Relaxed point defects in ZnAlSbTe (R3m)

Each is one defect in a periodic cell, named by the atoms that it adds and removes. Nearby atoms may have rearranged, and its site needn't be the most stable one. Unless it was free, the lattice is the bulk crystal's, which may come from another functional.

Ni in place of one Al atom (Al11NiSb12Te12Zn12, charge -1, atomic moments summing to 1.5 μB), loosely relaxed in r2SCAN+rVV10:
48
Lattice="-8.6607 2.5001 -7.0657 -2.1652 -8.7504 -7.0657 -10.8258 1.2501 7.0657" pbc="T T T"
Sb -10.795 -6.239 -11.534
Al -10.831 -3.734 -10.659
Te -4.312 -7.507 -8.004
Te -15.155 -3.77 -7.999
Te -10.819 -3.751 -7.995
Te -6.518 -3.766 -7.994
Te -8.651 0.016 -8.002
Zn -17.382 -4.981 -7.096
Zn -10.82 -1.244 -7.064
Zn -12.992 -4.992 -7.004
Zn -8.675 -5.019 -6.992
Sb -17.303 -5.021 -4.476
Sb -4.353 -4.996 -4.464
Sb -15.178 -1.268 -4.471
Sb -6.503 -1.279 -4.465
Sb -19.494 -1.23 -4.477
Sb -10.818 -1.241 -4.455
Sb -12.976 2.494 -4.452
Sb -8.817 -5.097 -4.384
Sb -12.873 -4.99 -4.396
Ni -10.903 -6.303 -3.599
Al -15.089 -6.212 -3.613
Al -6.553 -6.235 -3.61
Al -8.674 -2.567 -3.608
Al -17.346 -2.517 -3.604
Al -13.009 -2.492 -3.618
Al -4.308 -2.49 -3.602
Al -15.156 1.223 -3.618
Al -6.478 1.229 -3.595
Al -10.799 1.261 -3.593
Te -10.808 -6.244 -1.069
Te -12.995 -2.494 -0.941
Te -8.674 -2.503 -0.931
Te -4.332 -2.502 -0.937
Te -15.152 1.243 -0.942
Te -6.492 1.245 -0.932
Te -10.807 1.26 -0.923
Zn -12.918 -7.461 -0.024
Zn -15.16 -3.755 -0.012
Zn -10.844 -3.818 -0.031
Zn -6.517 -3.772 -0.014
Zn -17.321 -0.007 -0.012
Zn -12.988 0.002 0
Zn -4.323 0.002 0.003
Zn -8.653 -0.017 0.055
Sb -12.956 0.015 2.611
Sb -8.589 0.087 2.664
Al -10.754 -1.218 3.453

Ni in place of one Al atom (Al11NiSb12Te12Zn12, charge +1, atomic moments summing to 1.4 μB), relaxed in r2SCAN+rVV10:
48
Lattice="-8.6607 2.5001 -7.0657 -2.1652 -8.7504 -7.0657 -10.8258 1.2501 7.0657" pbc="T T T"
Sb -10.784 -6.23 -11.526
Al -10.853 -3.724 -10.671
Te -4.292 -7.505 -8.002
Te -15.142 -3.763 -7.966
Te -6.523 -3.771 -7.986
Te -10.825 -3.736 -8.002
Te -8.642 0.024 -8.003
Zn -17.327 -5.019 -7.074
Zn -12.967 -5.018 -7.058
Zn -8.698 -5.03 -7.087
Zn -15.168 -1.26 -7.063
Zn -10.819 -1.239 -7.076
Sb -17.276 -5.031 -4.459
Sb -4.38 -4.993 -4.475
Sb -15.175 -1.266 -4.453
Sb -6.516 -1.303 -4.473
Sb -19.488 -1.201 -4.458
Sb -10.838 -1.244 -4.467
Sb -12.99 2.48 -4.466
Sb -12.797 -5.082 -4.431
Sb -8.776 -5.073 -4.44
Al -15.086 -6.27 -3.601
Al -6.551 -6.29 -3.567
Al -17.357 -2.524 -3.602
Al -13.003 -2.542 -3.616
Al -8.722 -2.537 -3.568
Al -4.345 -2.51 -3.577
Al -6.483 1.208 -3.609
Al -15.196 1.253 -3.617
Al -10.808 1.257 -3.617
Ni -10.792 -6.233 -3.465
Te -10.783 -6.235 -0.975
Te -12.993 -2.512 -0.946
Te -8.662 -2.487 -0.901
Te -4.326 -2.497 -0.924
Te -15.166 1.243 -0.948
Te -6.483 1.234 -0.94
Te -10.816 1.251 -0.947
Zn -12.948 -7.485 -0.012
Zn -15.166 -3.754 -0.023
Zn -10.837 -3.76 -0.008
Zn -17.327 -0.016 -0.021
Zn -12.998 -0.008 -0.048
Zn -8.662 0.022 0.013
Zn -4.315 0.003 -0.01
Sb -12.99 -0.003 2.568
Sb -8.632 0.204 2.64
Al -10.806 -1.184 3.465

Ni in place of one Al atom (Al11NiSb12Te12Zn12, charge -3), relaxed in r2SCAN+rVV10:
48
Lattice="-8.6607 2.5001 -7.0657 -2.1652 -8.7504 -7.0657 -10.8258 1.2501 7.0657" pbc="T T T"
Sb -10.849 -6.27 -11.485
Al -10.811 -3.758 -10.621
Te -4.304 -7.515 -7.996
Te -15.188 -3.765 -8.018
Te -10.834 -3.776 -7.97
Te -6.46 -3.732 -7.996
Te -8.658 0.021 -7.993
Zn -17.431 -4.944 -7.052
Zn -10.815 -1.264 -7.052
Zn -8.618 -4.978 -6.954
Zn -21.547 -4.949 -7.037
Zn -13.067 -4.99 -6.941
Sb -4.309 -5.002 -4.454
Sb -15.127 -1.239 -4.455
Sb -12.792 -5.141 -4.377
Sb -8.845 -5.113 -4.387
Sb -17.316 -5.003 -4.433
Sb -10.82 -1.283 -4.44
Sb -19.486 -1.248 -4.433
Sb -6.483 -1.238 -4.447
Sb -13.012 2.518 -4.437
Al -12.996 -2.625 -3.658
Al -15.26 1.298 -3.656
Al -15.079 -6.189 -3.627
Al -6.56 -6.174 -3.645
Al -8.626 -2.603 -3.648
Al -17.295 -2.486 -3.602
Al -4.3 -2.488 -3.601
Al -10.864 1.223 -3.571
Al -6.489 1.262 -3.552
Ni -10.815 -6.251 -3.488
Te -10.833 -6.258 -1.053
Te -12.953 -2.518 -0.955
Te -8.688 -2.522 -0.958
Te -15.145 1.28 -0.953
Te -4.338 -2.505 -0.93
Te -10.831 1.245 -0.916
Te -6.516 1.252 -0.902
Zn -10.822 -3.878 0.013
Zn -15.111 -3.755 -0.008
Zn -6.544 -3.777 0.001
Zn -17.3 0.036 0
Zn -13.006 -0.019 0.004
Zn -4.331 0.017 0.016
Zn -8.686 -0.072 0.123
Sb -12.963 0.01 2.624
Sb -8.675 0.233 2.688
Al -10.73 -1.219 3.441

Ni in place of one Al atom (Al11NiSb12Te12Zn12, charge -2, atomic moments summing to 0.8 μB), relaxed in r2SCAN+rVV10:
48
Lattice="-8.6607 2.5001 -7.0657 -2.1652 -8.7504 -7.0657 -10.8258 1.2501 7.0657" pbc="T T T"
Sb -10.81 -6.245 -11.509
Al -10.825 -3.729 -10.657
Te -4.295 -7.513 -8.003
Te -15.181 -3.763 -8.034
Te -10.83 -3.752 -8.004
Te -6.502 -3.762 -8.004
Te -8.647 0.027 -8.005
Zn -21.56 -4.954 -7.056
Zn -10.815 -1.248 -7.067
Zn -17.38 -4.976 -7.05
Zn -13.039 -4.979 -7.009
Zn -8.667 -5.012 -6.992
Sb -4.35 -5.001 -4.468
Sb -15.154 -1.253 -4.469
Sb -10.827 -1.256 -4.457
Sb -6.505 -1.274 -4.468
Sb -12.994 2.496 -4.457
Sb -12.814 -5.066 -4.435
Sb -8.858 -5.116 -4.41
Sb -17.281 -5.024 -4.441
Sb -19.483 -1.211 -4.439
Al -15.051 -6.203 -3.622
Al -6.581 -6.214 -3.646
Al -13.006 -2.57 -3.648
Al -8.669 -2.599 -3.642
Al -17.322 -2.506 -3.612
Al -4.307 -2.49 -3.613
Al -10.822 1.248 -3.592
Al -6.473 1.234 -3.592
Al -15.221 1.266 -3.647
Ni -10.879 -6.282 -3.473
Te -10.792 -6.238 -0.985
Te -12.978 -2.508 -0.955
Te -8.682 -2.522 -0.963
Te -15.151 1.258 -0.954
Te -4.333 -2.503 -0.945
Te -6.501 1.237 -0.94
Te -10.818 1.253 -0.934
Zn -15.143 -3.755 -0.017
Zn -10.836 -3.824 0.018
Zn -6.528 -3.775 -0.014
Zn -17.313 0 -0.017
Zn -12.994 -0.007 -0.008
Zn -4.324 0.009 -0.001
Zn -8.67 -0.056 0.06
Sb -12.959 0.013 2.609
Sb -8.625 0.183 2.635
Al -10.727 -1.19 3.443

Ni in place of one Al atom (Al11NiSb12Te12Zn12, atomic moments summing to 2.1 μB), relaxed in r2SCAN+rVV10:
48
Lattice="-8.6607 2.5001 -7.0657 -2.1652 -8.7504 -7.0657 -10.8258 1.2501 7.0657" pbc="T T T"
Sb -10.807 -6.244 -11.52
Al -10.826 -3.735 -10.666
Te -4.319 -7.511 -8.008
Te -15.15 -3.764 -7.977
Te -6.504 -3.761 -7.996
Te -10.826 -3.747 -7.998
Te -8.658 0.007 -8.005
Zn -21.631 -4.994 -7.069
Zn -17.35 -5.003 -7.087
Zn -8.671 -5.005 -7.058
Zn -15.171 -1.263 -7.064
Zn -10.827 -1.247 -7.07
Zn -12.977 -5.017 -7.037
Sb -17.291 -5.014 -4.469
Sb -4.348 -5.001 -4.467
Sb -15.155 -1.255 -4.458
Sb -10.829 -1.254 -4.462
Sb -6.502 -1.272 -4.47
Sb -19.478 -1.224 -4.467
Sb -12.995 2.493 -4.461
Sb -12.834 -5.098 -4.417
Sb -8.742 -5.052 -4.431
Al -15.098 -6.258 -3.613
Al -6.521 -6.259 -3.588
Al -12.99 -2.553 -3.623
Al -17.327 -2.509 -3.607
Al -8.677 -2.525 -3.589
Al -4.334 -2.506 -3.59
Al -10.823 1.249 -3.608
Al -6.479 1.235 -3.601
Al -15.198 1.269 -3.621
Ni -10.766 -6.223 -3.494
Te -10.832 -6.259 -0.985
Te -12.993 -2.517 -0.951
Te -8.666 -2.492 -0.912
Te -4.334 -2.503 -0.932
Te -15.162 1.245 -0.948
Te -10.828 1.247 -0.942
Te -6.492 1.25 -0.933
Zn -15.16 -3.761 -0.014
Zn -10.837 -3.781 -0.02
Zn -17.325 -0.008 -0.016
Zn -12.999 -0.016 -0.024
Zn -8.665 0.018 0.025
Zn -4.33 -0.001 -0.004
Sb -12.995 -0.009 2.586
Sb -8.663 0.175 2.647
Al -10.798 -1.203 3.455

One Zn vacancy (Al16Sb16Te16Zn15, net moment 1 μB), relaxed in r2SCAN+rVV10:
63
Lattice="8.6607 -5.0002 -7.0657 0 10.0005 -7.0657 17.3213 10.0005 -7.0657" pbc="T T T"
Al 23.785 13.734 -17.767
Te 17.321 10.002 -15.064
Te 21.645 10.001 -15.071
Te 19.482 13.748 -15.071
Zn 23.794 8.668 -14.186
Zn 19.402 16.275 -14.186
Zn 15.158 8.754 -14.112
Zn 19.485 8.754 -14.112
Zn 17.321 12.5 -14.111
Zn 21.645 12.499 -14.138
Sb 13.01 5.013 -11.563
Sb 21.633 5.013 -11.563
Sb 10.845 8.763 -11.563
Sb 15.156 16.231 -11.563
Sb 8.661 5.003 -11.509
Sb 17.321 5.02 -11.528
Sb 15.173 8.762 -11.504
Sb 19.47 8.762 -11.504
Sb 13.006 12.494 -11.528
Sb 17.321 12.483 -11.504
Al 10.858 3.734 -10.701
Al 15.162 3.752 -10.663
Al 19.481 3.752 -10.663
Al 8.661 7.54 -10.701
Al 10.829 11.257 -10.663
Al 12.988 14.998 -10.663
Al 12.997 7.506 -10.645
Al 21.645 7.506 -10.645
Al 17.321 14.996 -10.645
Al 17.321 7.503 -10.545
Al 15.157 11.252 -10.545
Te 8.661 -0.019 -7.992
Te 12.997 0.001 -8.005
Te 15.16 3.747 -8.005
Te 6.498 3.753 -8.024
Te 10.824 3.753 -8.024
Te 4.312 7.513 -7.991
Te 8.661 7.5 -8.024
Te 13.009 7.513 -7.991
Te 6.498 11.259 -8.005
Te 10.824 11.259 -8.005
Te 17.321 7.653 -7.919
Te 15.287 11.177 -7.919
Zn 10.849 -1.333 -7.12
Zn 8.661 2.486 -7.096
Zn 12.997 2.498 -7.072
Zn 6.481 6.26 -7.096
Zn 10.84 6.26 -7.096
Zn 15.241 6.275 -7.12
Zn 8.661 10.01 -7.072
Zn 4.269 10.065 -7.12
Zn 13.053 10.065 -7.12
Sb 6.476 -1.237 -4.497
Sb 4.315 2.493 -4.462
Sb 8.661 2.505 -4.486
Sb 2.165 6.23 -4.497
Sb 6.498 6.251 -4.485
Sb 10.823 6.251 -4.485
Al 6.493 1.256 -3.598
Al 4.333 4.997 -3.598
Al 8.661 5.002 -3.594
Al 2.165 1.252 -3.479
Te 2.035 1.177 -0.853

One Te vacancy (Al16Sb16Te15Zn16), relaxed in r2SCAN+rVV10:
63
Lattice="8.6607 -5.0002 -7.0657 0 10.0005 -7.0657 17.3213 10.0005 -7.0657" pbc="T T T"
Al 23.83 13.767 -17.728
Al 17.6 9.837 -17.127
Te 21.563 9.968 -15.092
Te 19.552 13.756 -15.098
Zn 18.854 9.113 -14.82
Zn 21.615 5.048 -14.151
Zn 23.755 8.755 -14.151
Zn 21.698 12.431 -14.142
Zn 12.995 12.496 -14.093
Zn 14.779 8.495 -13.984
Zn 17.352 12.951 -13.984
Sb 19.419 8.787 -11.893
Sb 13.038 4.943 -11.536
Sb 8.682 4.985 -11.541
Sb 17.34 4.992 -11.538
Sb 21.657 5.009 -11.543
Sb 10.842 8.683 -11.541
Sb 15.175 8.735 -11.467
Sb 8.708 12.539 -11.468
Sb 12.973 12.509 -11.508
Sb 17.342 12.489 -11.467
Sb 10.814 16.187 -11.468
Sb 15.221 16.268 -11.541
Sb 15.407 1.103 -11.314
Al 21.561 7.55 -10.782
Al 10.849 3.734 -10.672
Al 15.211 3.67 -10.686
Al 19.503 3.716 -10.71
Al 8.651 7.477 -10.662
Al 17.412 7.513 -10.728
Al 10.824 11.178 -10.667
Al 19.519 11.163 -10.728
Al 15.131 11.263 -10.674
Al 13.051 15.035 -10.667
Al 12.999 7.439 -10.637
Te 8.643 0.013 -7.973
Te 12.961 0.001 -8.013
Te 6.515 3.745 -7.99
Te 10.845 3.737 -8.005
Te 15.139 3.772 -8.013
Te 4.386 7.466 -8.046
Te 8.673 7.483 -7.99
Te 12.969 7.506 -7.973
Te 17.365 7.502 -8.049
Te 6.522 11.187 -8.032
Te 15.162 11.245 -8.012
Te 10.808 11.341 -8.026
Zn 10.786 -1.3 -7.08
Zn 2.217 6.281 -7.081
Zn 15.178 6.306 -7.08
Zn 4.328 9.936 -7.081
Zn 8.742 9.992 -7.077
Zn 17.335 9.991 -7.083
Zn 8.68 2.532 -7.013
Zn 10.806 6.215 -7.013
Zn 6.586 6.196 -6.911
Sb 6.489 -1.262 -4.478
Sb 4.345 2.485 -4.473
Sb 2.237 6.235 -4.47
Al 6.531 1.25 -3.644
Al 0.055 5.021 -3.572
Al 4.425 4.989 -3.62
Te 2.183 1.208 -0.984
